Relaxed structures from a DFT study of an O vacancy holding one H in amorphous In-Zn oxide (In:Zn = 1:2)

They can include metastable forms and reference structures, such as a clean host or a free molecule. Learned potentials proposed many of the starting structures, and made any amorphous part.

A periodic cell (HIn24O83Zn48, charge +1), relaxed in HSE06:
156
Lattice="12.4829 0 0 0 12.4829 0 0 0 12.4829" pbc="T T T"
Zn 2.535 0.042 0.039
In 4.855 7.912 0.247
O 11.964 11.819 0.442
O 8.034 3.775 0.533
O 2.216 4.572 0.607
O 11.833 8.253 0.636
O 11.54 2.977 0.747
In 8.209 8.928 0.679
O 9.29 0.789 0.783
O 8.806 6.815 0.778
O 7.459 11.048 0.824
Zn 5.535 11.38 0.771
O 2.828 7.805 0.892
Zn 11.275 1.063 1.042
O 2.197 10.84 1.033
O 2.179 1.604 1.101
O 5.735 5.976 1.094
O 5.004 2.828 1.324
Zn 9.868 3.83 1.258
Zn 4.133 4.582 1.396
O 11.025 5.53 1.393
In 0.395 4.573 1.636
O 5.072 9.652 1.654
Zn 6.742 3.257 2.126
In 0.53 11.506 2.229
Zn 3.641 1.732 2.353
Zn 12.221 7.884 2.433
In 8.19 12.278 2.371
O 4.676 12.462 2.423
Zn 2.676 7.291 2.744
In 3.476 10.691 2.728
O 12.192 0.869 2.823
In 9.376 6.241 2.812
O 0.925 6.419 2.779
O 8.37 8.891 2.772
O 3.718 5.646 3.005
Zn 6.484 9.548 3.026
O 7.385 1.579 3.079
O 9.426 4.092 3.128
Zn 5.714 6.081 3.137
O 12.278 9.763 3.243
O 9.766 11.503 3.367
O 0.315 3.859 3.542
Zn 1.055 2.029 3.677
O 6.147 4.292 3.713
O 10.727 7.513 3.718
O 2.009 11.82 3.664
O 2.869 8.95 3.797
In 10.167 9.564 3.821
Zn 5.771 0.586 3.929
O 5.795 7.89 3.877
O 6.812 11.313 3.871
O 2.965 2.654 3.987
Zn 10.923 0.275 4.172
Zn 8.635 2.576 4.159
Zn 11.032 3.682 4.229
Zn 0.343 5.768 4.517
O 8.267 6.229 4.585
In 3.136 4.722 4.741
Zn 1.097 9.223 4.672
O 10.396 1.999 4.909
Zn 7.344 7.766 4.997
Zn 4.299 8.402 5.064
Zn 1.25 12.079 5.414
O 5.392 1.588 5.509
O 11.005 5.132 5.59
O 0.503 7.55 5.555
O 1.032 1.556 5.654
In 6.039 3.628 5.675
O 3.738 6.666 5.726
Zn 7.215 10.98 5.684
Zn 11.038 7.373 5.782
O 11.685 12.059 5.811
O 8.05 3.153 5.909
O 10.389 9.351 5.908
In 3.105 1.84 6.033
O 1.462 4.991 6.007
O 7.332 9.166 6.243
In 8.866 5.16 6.278
O 1.188 10.315 6.286
O 4.068 3.785 6.395
O 3.445 12.304 6.436
O 4.595 9.583 6.547
In 11.603 1.482 6.673
Zn 11.733 10.456 6.866
Zn 8.11 1.475 6.956
O 6.614 5.289 7.05
In 1.919 6.888 6.966
Zn 5.233 0.311 7.072
Zn 12.253 4.726 7.075
O 7.151 12.247 7.062
O 9.704 6.958 7.2
Zn 8.993 8.771 7.159
Zn 5.035 6.42 7.258
In 2.945 10.434 7.368
O 9.866 1.237 7.737
Zn 6.035 9.431 7.878
O 11.986 3.1 7.978
O 2.603 2.223 8.16
Zn 3.2 4.088 8.165
O 9.132 4.592 8.303
O 3.356 6.026 8.263
O 12.465 6.255 8.375
O 2.12 8.525 8.363
O 7.615 2.001 8.803
O 5.531 7.703 8.762
O 11.693 10.055 8.787
O 12.232 0.386 8.911
O 5.192 0.983 8.911
Zn 9.41 2.836 8.895
Zn 7.241 5.09 8.925
O 8.316 9.039 8.916
In 0.848 2.135 9.244
In 10.107 6.242 9.162
O 2.854 11.323 9.222
O 6 10.678 9.374
In 7.083 12.432 9.392
Zn 10.39 0.538 9.489
In 0.315 8.302 9.533
Zn 3.459 1.024 9.665
In 3.564 7.557 9.718
H 2.839 4.338 9.824
Zn 6.097 2.493 9.894
In 9.889 9.796 9.912
In 0.897 11.492 9.922
Zn 0.553 5.31 10.049
Zn 7.072 7.976 9.98
O 9.055 11.786 10.112
O 8.155 6.298 10.28
O 10.816 7.888 10.301
O 6.23 4.364 10.427
Zn 4.406 10.82 10.419
O 9.993 2.184 10.66
Zn 4.29 4.498 10.669
O 1.452 6.92 10.671
O 1.782 0.763 10.775
O 0.74 3.501 10.779
O 11.077 5.268 10.828
O 3.97 2.576 11.084
O 0.686 9.807 11.075
O 3.826 9.102 11.162
O 6.856 1.174 11.343
Zn 11.33 3.38 11.331
O 4.166 6.306 11.342
Zn 8.441 2.095 11.94
O 6.751 8.163 11.911
O 4.414 12.162 11.928
Zn 2.191 2.789 12.034
O 9.68 9.91 12.026
In 7.258 5.613 12.109
Zn 8.91 11.778 12.069
Zn 2.352 6.297 12.237
In 10.724 6.806 12.213
Zn 5.152 1.571 12.262
Zn 2.174 9.324 12.275
Zn 11.655 10.011 12.459

A periodic cell (HIn24O83Zn48, charge +1), relaxed in r2SCAN:
156
Lattice="12.4829 0 0 0 12.4829 0 0 0 12.4829" pbc="T T T"
Zn 2.446 12.466 -0.001
In 4.837 7.909 0.292
O 12.087 11.846 0.291
O 8.015 3.781 0.479
O 12.164 8.304 0.566
O 11.539 2.981 0.717
O 2.241 4.509 0.669
In 8.193 9.028 0.737
Zn 5.549 11.447 0.706
O 8.887 6.885 0.834
O 7.496 11.166 0.817
Zn 11.409 1.031 0.938
O 9.382 1 1.017
O 2.825 7.69 0.961
O 2.161 10.767 1.001
O 2.098 1.552 1.073
O 4.982 2.808 1.126
O 5.707 6.055 1.146
Zn 9.62 3.037 1.254
Zn 4.206 4.613 1.387
O 11.246 5.782 1.428
In 0.367 4.511 1.628
O 5.091 9.69 1.598
Zn 6.765 3.131 1.877
Zn 3.708 1.668 2.144
In 0.467 11.381 2.202
O 4.676 12.408 2.33
Zn 12.255 7.719 2.363
In 8.248 12.302 2.449
In 9.526 6.013 2.743
In 3.443 10.673 2.681
O 12.146 0.774 2.769
Zn 2.756 7.256 2.861
O 8.311 8.913 2.868
O 9.637 3.894 3.032
O 1.017 6.342 2.961
Zn 6.407 9.589 3.036
O 7.318 1.591 3.14
O 3.741 5.557 3.099
Zn 5.715 6.1 3.189
O 12.308 9.647 3.237
O 9.872 11.43 3.281
O 6.277 4.263 3.404
Zn 1.199 1.711 3.458
O 0.557 3.67 3.505
O 1.965 11.857 3.619
O 3.032 2.398 3.849
O 10.765 7.419 3.766
O 2.922 8.971 3.844
In 10.2 9.491 3.8
Zn 5.715 0.445 3.864
O 5.758 7.917 3.896
O 6.849 11.297 3.907
Zn 10.911 0.248 4.171
Zn 8.629 2.631 4.187
Zn 11.248 3.49 4.194
In 2.589 4.416 4.386
O 8.243 6.145 4.44
Zn 0.084 5.951 4.588
Zn 7.522 7.845 4.733
Zn 1.125 9.178 4.684
O 10.344 1.954 4.936
In 5.784 3.311 5.106
Zn 4.414 8.619 5.176
Zn 1.299 12.054 5.441
O 5.225 1.347 5.461
O 10.971 4.987 5.518
O 0.97 1.599 5.6
O 0.459 7.612 5.677
Zn 7.212 10.953 5.749
O 11.71 12.03 5.788
O 7.779 3.21 5.885
O 1.335 5.026 5.942
Zn 11.04 7.532 5.889
O 10.333 9.422 5.92
O 3.975 3.846 6.012
O 3.746 7.043 6
In 3.022 1.841 6.058
In 8.861 5.177 6.186
O 7.308 9.097 6.162
O 1.157 10.262 6.301
O 3.158 12.297 6.501
O 4.745 10 6.572
In 11.59 1.419 6.692
Zn 11.716 10.467 6.884
Zn 7.989 1.563 7.022
In 1.92 6.79 7.013
Zn 5.083 12.436 6.954
Zn 12.214 4.713 7.051
O 9.674 6.988 7.137
O 7.102 12.268 7.094
H 6.341 4.657 7.171
O 6.683 5.566 7.247
Zn 8.929 8.804 7.16
Zn 4.97 6.58 7.365
In 2.879 10.357 7.443
O 9.77 1.245 7.709
O 11.817 3.133 8.011
Zn 3.787 3.998 8.05
Zn 6.072 9.505 7.959
O 2.598 2.389 8.153
O 9.113 4.644 8.238
O 3.266 5.807 8.426
O 12.428 6.254 8.355
O 2.155 8.477 8.389
O 5.082 0.87 8.735
Zn 5.727 2.734 8.725
Zn 9.778 2.963 8.689
O 5.469 7.795 8.84
O 11.663 10.175 8.807
O 12.144 0.515 8.911
O 7.522 2.112 8.921
O 8.248 9.169 8.891
Zn 7.367 5.109 9.13
In 10.131 6.31 9.123
In 0.837 2.247 9.234
O 2.79 11.324 9.274
In 6.96 0.009 9.433
Zn 10.285 0.621 9.527
In 0.325 8.375 9.518
O 5.966 10.672 9.521
Zn 3.392 0.984 9.588
In 3.519 7.47 9.795
In 0.788 11.567 9.935
Zn 7.068 8.062 10.018
In 9.822 9.89 9.983
Zn 0.509 5.391 10.06
O 10.846 7.966 10.225
O 9.004 11.876 10.235
O 8.243 6.461 10.272
Zn 4.305 10.749 10.478
O 9.875 2.375 10.574
Zn 4.648 4.396 10.628
O 1.745 0.837 10.742
O 6.62 4.321 10.734
O 1.467 6.95 10.716
O 0.747 3.61 10.774
O 11.062 5.362 10.836
O 3.847 2.675 10.934
O 0.696 9.835 11.038
Zn 7.901 2.747 11.089
O 3.757 9.03 11.235
O 4.177 6.123 11.319
O 6.935 1.045 11.43
Zn 11.248 3.493 11.357
O 4.354 12.206 11.88
Zn 5.14 1.623 11.966
Zn 2.17 2.795 12.032
O 6.766 8.136 11.96
O 9.764 9.678 12.072
Zn 8.514 12.459 12.058
In 7.358 5.769 12.23
In 10.781 6.972 12.203
Zn 2.372 6.192 12.254
Zn 2.013 9.151 12.341
Zn 11.652 10.037 12.418

A periodic cell (HIn24O83Zn48, charge +1), relaxed in HSE06:
156
Lattice="12.4829 0 0 0 12.4829 0 0 0 12.4829" pbc="T T T"
In 4.848 7.905 0.271
O 12.072 11.824 0.356
O 8.01 3.779 0.496
O 12.074 8.285 0.563
O 11.54 2.973 0.727
O 2.214 4.528 0.662
In 8.213 9.028 0.716
Zn 5.538 11.439 0.718
O 8.883 6.876 0.831
O 7.487 11.164 0.836
O 2.841 7.711 0.934
O 9.38 0.98 1.031
Zn 11.405 1.022 0.975
O 2.098 1.555 1.036
O 2.175 10.781 1
O 4.968 2.801 1.143
O 5.7 6.051 1.13
Zn 9.618 3.032 1.264
Zn 4.189 4.604 1.385
O 11.214 5.737 1.422
In 0.359 4.519 1.635
O 5.08 9.678 1.594
Zn 6.749 3.137 1.896
Zn 3.67 1.659 2.149
In 0.497 11.393 2.212
O 4.65 12.401 2.332
Zn 12.218 7.743 2.361
In 8.238 12.299 2.45
In 9.523 6.013 2.745
In 3.444 10.657 2.674
O 12.155 0.764 2.804
Zn 2.735 7.256 2.824
O 8.322 8.932 2.832
O 0.99 6.371 2.916
O 9.617 3.9 3.04
Zn 6.418 9.58 3.013
O 7.324 1.586 3.146
O 3.715 5.555 3.092
Zn 5.69 6.097 3.174
O 12.282 9.672 3.23
O 6.25 4.263 3.429
O 9.775 11.452 3.429
Zn 1.144 1.761 3.532
O 0.536 3.721 3.523
O 1.974 11.803 3.635
O 10.736 7.441 3.741
O 2.917 8.959 3.825
In 10.19 9.505 3.802
Zn 5.709 0.443 3.852
O 2.998 2.402 3.853
O 5.768 7.912 3.892
O 6.819 11.293 3.89
Zn 10.921 0.243 4.204
Zn 8.637 2.618 4.198
Zn 11.218 3.524 4.206
In 2.627 4.412 4.409
O 8.265 6.15 4.456
Zn 0.14 5.937 4.573
Zn 7.511 7.837 4.742
Zn 1.117 9.179 4.669
O 10.363 1.966 4.95
In 5.806 3.303 5.128
Zn 4.399 8.596 5.16
O 5.213 1.353 5.446
O 10.975 5.025 5.522
Zn 1.314 12.046 5.452
O 0.982 1.6 5.62
O 0.459 7.599 5.661
Zn 7.252 10.968 5.715
Zn 11.025 7.5 5.848
O 11.735 12.038 5.822
O 7.789 3.214 5.889
O 1.363 5.033 5.939
O 10.347 9.404 5.912
O 3.988 3.826 6.005
O 3.744 7.031 6.008
In 3.033 1.83 6.06
In 8.861 5.182 6.199
O 7.327 9.114 6.156
O 1.167 10.245 6.298
O 3.166 12.295 6.505
O 4.723 9.97 6.566
In 11.6 1.421 6.698
Zn 11.727 10.445 6.879
Zn 8.006 1.563 7.044
Zn 12.225 4.728 7.043
In 1.917 6.806 7.009
Zn 5.094 12.442 6.953
O 9.672 6.983 7.141
O 7.11 12.271 7.07
H 6.313 4.654 7.224
Zn 8.938 8.798 7.157
O 6.675 5.552 7.263
Zn 4.962 6.576 7.382
In 2.88 10.344 7.429
O 9.792 1.277 7.713
Zn 6.068 9.501 7.939
O 11.854 3.131 7.993
Zn 3.77 4.003 8.038
O 2.593 2.382 8.146
O 9.131 4.654 8.239
O 3.249 5.816 8.421
O 12.412 6.256 8.352
O 2.135 8.47 8.394
O 5.088 0.85 8.737
Zn 5.726 2.716 8.727
Zn 9.84 2.992 8.69
O 5.465 7.802 8.844
O 11.668 10.164 8.816
O 12.148 0.511 8.923
O 7.519 2.092 8.929
O 8.277 9.15 8.898
Zn 7.391 5.114 9.14
In 10.132 6.331 9.123
In 0.844 2.229 9.229
O 2.787 11.287 9.253
In 6.965 0.013 9.437
Zn 10.278 0.635 9.526
In 0.322 8.375 9.545
O 5.989 10.679 9.495
Zn 3.403 1.013 9.587
In 3.511 7.47 9.785
In 0.804 11.553 9.899
Zn 0.502 5.389 10.046
Zn 7.074 8.061 10.018
In 9.827 9.896 9.977
O 10.845 7.966 10.244
O 9.002 11.879 10.214
O 8.255 6.463 10.288
Zn 4.325 10.756 10.447
O 9.889 2.387 10.567
Zn 4.673 4.409 10.622
O 1.754 0.812 10.71
O 0.748 3.598 10.75
O 6.641 4.328 10.745
O 1.46 6.947 10.706
O 11.06 5.355 10.823
O 3.861 2.685 10.935
O 0.699 9.85 11.043
Zn 7.91 2.736 11.085
O 3.783 9.028 11.21
O 4.173 6.135 11.305
O 6.945 1.038 11.432
Zn 11.268 3.489 11.368
O 4.37 12.2 11.865
Zn 5.147 1.624 11.973
Zn 2.178 2.814 12.021
O 6.774 8.143 11.968
O 9.731 9.769 12.054
Zn 8.514 12.424 12.06
In 7.365 5.756 12.24
Zn 2.374 6.211 12.246
In 10.767 6.922 12.203
Zn 2.071 9.199 12.31
Zn 11.638 10.03 12.416
Zn 2.465 12.474 12.461

A periodic cell (HIn24O83Zn48, charge +1), relaxed in r2SCAN:
156
Lattice="12.4829 0 0 0 12.4829 0 0 0 12.4829" pbc="T T T"
Zn 2.572 0.079 0.107
O 12.238 11.895 0.076
O 7.905 3.69 0.277
In 4.878 7.917 0.32
O 2.287 4.552 0.622
O 11.568 2.978 0.671
In 8.412 8.957 0.736
Zn 5.594 11.452 0.749
Zn 11.458 1.022 0.828
O 8.972 6.826 0.81
O 9.439 0.94 0.869
O 11.335 8.505 0.893
O 7.486 11.036 0.923
O 2.819 7.791 0.969
O 2.236 10.821 1.026
O 2.143 1.632 1.139
Zn 9.602 2.998 1.142
O 5.718 6.01 1.129
O 5.009 2.83 1.162
Zn 4.178 4.615 1.43
O 11.392 5.775 1.454
In 0.437 4.431 1.61
O 5.076 9.683 1.637
Zn 6.741 3.168 1.982
Zn 3.763 1.715 2.233
In 0.524 11.368 2.171
Zn 12.291 7.747 2.355
In 8.322 12.284 2.391
O 4.714 12.435 2.366
O 12.204 0.743 2.664
In 9.623 6.046 2.713
In 3.497 10.704 2.761
O 9.63 3.897 2.881
Zn 2.797 7.316 2.877
O 8.358 8.885 2.875
O 7.41 1.569 3.026
O 1.065 6.423 2.97
Zn 6.471 9.613 3.013
O 3.752 5.603 3.123
O 10.001 11.381 3.107
Zn 5.762 6.055 3.254
O 12.403 9.662 3.257
Zn 1.194 1.728 3.462
O 0.574 3.699 3.518
O 6.233 4.216 3.559
O 1.981 11.857 3.655
O 10.843 7.405 3.824
In 10.267 9.467 3.773
Zn 5.816 0.547 3.868
O 2.993 2.454 3.867
O 5.744 7.913 3.922
O 2.958 8.991 3.914
O 6.921 11.335 3.915
Zn 10.99 0.181 4.094
Zn 8.694 2.589 4.088
Zn 11.228 3.557 4.114
O 8.286 6.183 4.323
In 2.601 4.468 4.433
Zn 0.08 6.034 4.576
Zn 7.55 7.863 4.688
Zn 1.162 9.236 4.743
O 10.456 1.921 4.765
Zn 4.405 8.586 5.247
O 5.221 1.457 5.402
In 5.959 3.577 5.521
O 10.971 4.999 5.472
Zn 1.325 12.076 5.489
O 1.006 1.594 5.616
O 0.447 7.683 5.729
O 8.075 3.168 5.783
Zn 7.242 11.017 5.767
O 11.704 12.034 5.783
O 10.311 9.443 5.914
In 3.088 1.873 6.024
O 1.305 5.102 5.967
Zn 11.031 7.553 5.952
O 3.907 3.917 6.094
In 8.835 5.185 6.105
O 7.275 9.135 6.124
O 3.714 7.04 6.219
O 1.173 10.303 6.38
In 11.553 1.48 6.581
O 3.208 12.337 6.583
O 6.703 5.416 6.733
O 4.661 9.912 6.684
Zn 5.131 0.097 6.932
Zn 11.708 10.489 6.923
Zn 12.154 4.749 7.041
Zn 7.958 1.668 7.106
Zn 5.293 6.575 7.09
In 1.825 6.859 7.093
Zn 8.882 8.757 7.109
O 7.103 12.32 7.136
H 6.212 2.652 7.194
O 9.644 6.961 7.15
In 2.853 10.439 7.574
O 9.778 1.302 7.672
O 11.844 3.123 7.971
Zn 3.492 4.214 7.992
Zn 6.089 9.489 7.967
O 2.672 2.41 8.195
O 9.015 4.6 8.191
O 12.272 6.297 8.407
O 2.064 8.475 8.561
Zn 7.096 5.023 8.695
O 5.483 7.676 8.738
O 5.085 0.804 8.836
Zn 5.772 2.599 8.773
Zn 9.775 2.983 8.752
O 2.593 5.725 8.822
O 11.558 10.056 8.814
O 8.149 8.974 8.871
O 12.231 0.41 8.971
O 5.245 4.426 9.059
O 7.622 2.124 9.238
In 0.842 2.204 9.18
In 9.969 6.221 9.166
Zn 10.349 0.553 9.421
O 2.72 11.345 9.435
In 6.968 12.442 9.486
Zn 3.386 0.989 9.639
In 0.15 8.318 9.596
O 5.981 10.61 9.552
In 3.62 7.508 9.683
Zn 0.836 5.376 9.844
In 9.706 9.855 9.888
Zn 6.995 7.906 10.044
O 8.98 11.857 10.021
O 7.765 6.066 10.229
O 10.594 7.921 10.305
In 0.758 11.624 10.294
Zn 4.338 10.801 10.501
O 10.093 2.231 10.551
O 0.8 3.639 10.69
O 1.792 0.952 10.837
Zn 4.314 4.503 10.757
O 10.64 5.219 10.873
O 3.95 2.684 11.009
Zn 8.184 2.362 11.185
O 0.715 6.837 11.184
O 3.828 9.023 11.195
O 0.633 9.721 11.152
Zn 11.358 3.507 11.292
O 4.015 6.255 11.348
O 6.991 0.824 11.563
O 4.395 12.216 11.921
Zn 5.255 1.622 12.027
Zn 2.179 2.784 12.013
O 6.848 8.102 12
O 9.598 10.166 11.98
Zn 8.646 12.071 12.027
In 11.055 6.813 12.148
In 7.442 5.783 12.31
Zn 2.213 6.326 12.304
Zn 2.173 9.288 12.293
Zn 11.527 10.112 12.429

A periodic cell (HIn24O83Zn48, charge +1), relaxed in HSE06:
156
Lattice="12.4829 0 0 0 12.4829 0 0 0 12.4829" pbc="T T T"
Zn 2.473 0.029 0.016
O 7.892 3.694 0.309
In 4.875 7.928 0.3
O 12.184 11.872 0.311
O 2.249 4.564 0.638
O 11.561 2.989 0.695
In 8.39 8.961 0.733
Zn 5.563 11.453 0.744
O 8.945 6.836 0.822
O 11.396 8.481 0.819
O 9.41 0.945 0.903
Zn 11.437 1.04 0.932
O 2.837 7.802 0.941
O 7.474 11.047 0.932
O 2.229 10.82 1.045
O 2.118 1.599 1.056
O 5.694 6.014 1.116
O 4.971 2.818 1.169
Zn 9.597 3.019 1.167
Zn 4.151 4.606 1.429
O 11.341 5.755 1.434
In 0.411 4.464 1.629
O 5.066 9.681 1.629
Zn 6.699 3.153 2.001
Zn 3.677 1.68 2.201
In 0.537 11.414 2.225
Zn 12.252 7.798 2.358
In 8.286 12.29 2.402
O 4.684 12.434 2.362
In 9.619 6.058 2.714
In 3.489 10.692 2.744
O 12.205 0.785 2.77
Zn 2.771 7.316 2.837
O 9.624 3.912 2.906
O 1.03 6.459 2.909
O 8.36 8.918 2.86
O 7.403 1.574 3.049
Zn 6.464 9.621 2.997
O 3.727 5.606 3.12
Zn 5.741 6.058 3.227
O 12.357 9.703 3.27
O 9.889 11.432 3.277
O 0.549 3.782 3.55
Zn 1.116 1.811 3.593
O 6.212 4.228 3.57
O 1.996 11.804 3.69
O 10.808 7.451 3.788
In 10.246 9.505 3.802
Zn 5.785 0.55 3.858
O 2.958 2.458 3.861
O 5.763 7.906 3.904
O 2.953 8.977 3.893
O 6.866 11.337 3.914
Zn 8.7 2.591 4.099
Zn 10.973 0.21 4.163
Zn 11.197 3.588 4.152
O 8.317 6.19 4.34
In 2.66 4.462 4.455
Zn 0.161 6.002 4.555
Zn 7.557 7.867 4.673
Zn 1.152 9.231 4.721
O 10.462 1.957 4.84
Zn 4.396 8.529 5.205
O 5.222 1.486 5.393
In 5.979 3.588 5.527
O 10.992 5.062 5.478
Zn 1.325 12.078 5.502
O 1.022 1.599 5.668
O 0.464 7.655 5.706
Zn 7.236 11.004 5.749
O 8.081 3.197 5.784
O 11.728 12.047 5.829
Zn 11.025 7.504 5.872
O 10.347 9.421 5.932
In 3.104 1.859 6.017
O 1.355 5.092 5.966
O 3.933 3.892 6.094
In 8.834 5.198 6.121
O 7.328 9.133 6.129
O 3.718 7.012 6.225
O 1.198 10.286 6.375
O 3.257 12.329 6.548
In 11.556 1.469 6.647
O 4.708 9.852 6.632
O 6.709 5.416 6.747
Zn 5.163 0.157 6.946
Zn 11.732 10.461 6.913
Zn 12.187 4.724 7.017
Zn 7.963 1.654 7.072
Zn 5.295 6.572 7.118
In 1.829 6.857 7.09
O 9.67 6.955 7.143
Zn 8.912 8.741 7.13
O 7.116 12.314 7.124
H 6.26 2.604 7.177
In 2.928 10.409 7.471
O 9.76 1.325 7.692
O 11.869 3.126 7.977
Zn 3.481 4.197 7.979
Zn 6.116 9.48 7.958
O 2.673 2.394 8.187
O 9.031 4.635 8.209
O 12.288 6.271 8.401
O 2.063 8.443 8.559
Zn 7.109 5.048 8.718
O 5.488 7.682 8.749
Zn 5.813 2.603 8.766
Zn 9.685 2.981 8.792
O 2.602 5.716 8.812
O 12.211 0.437 8.862
O 5.111 0.816 8.853
O 8.193 8.965 8.899
O 11.632 10.104 8.853
O 5.243 4.412 9.032
In 10.103 6.207 9.109
In 0.85 2.193 9.175
O 7.642 2.141 9.278
O 2.776 11.273 9.319
Zn 10.343 0.578 9.433
O 6.005 10.63 9.515
In 6.989 12.452 9.494
Zn 3.403 1.017 9.639
In 0.193 8.312 9.636
In 3.624 7.503 9.679
Zn 0.859 5.362 9.846
In 9.736 9.854 9.904
In 0.796 11.522 9.974
O 8.998 11.85 10.037
Zn 7.022 7.889 10.056
O 7.697 6.037 10.293
O 10.638 7.921 10.264
Zn 4.361 10.794 10.466
O 10.091 2.232 10.576
O 1.744 0.825 10.728
O 0.804 3.61 10.686
Zn 4.304 4.498 10.711
O 10.671 5.228 10.855
O 3.91 2.679 11.003
O 0.659 9.792 11.125
Zn 8.174 2.351 11.236
O 0.732 6.834 11.167
O 3.833 9.02 11.174
Zn 11.363 3.502 11.309
O 4.004 6.245 11.328
O 6.97 0.813 11.564
O 4.362 12.199 11.896
Zn 5.208 1.599 12.032
Zn 2.164 2.804 12.018
O 6.835 8.129 12.013
O 9.594 10.141 11.984
Zn 8.642 12.064 12.044
In 11.044 6.807 12.137
In 7.424 5.776 12.342
Zn 2.222 6.332 12.302
Zn 2.189 9.325 12.286
Zn 11.544 10.134 12.424
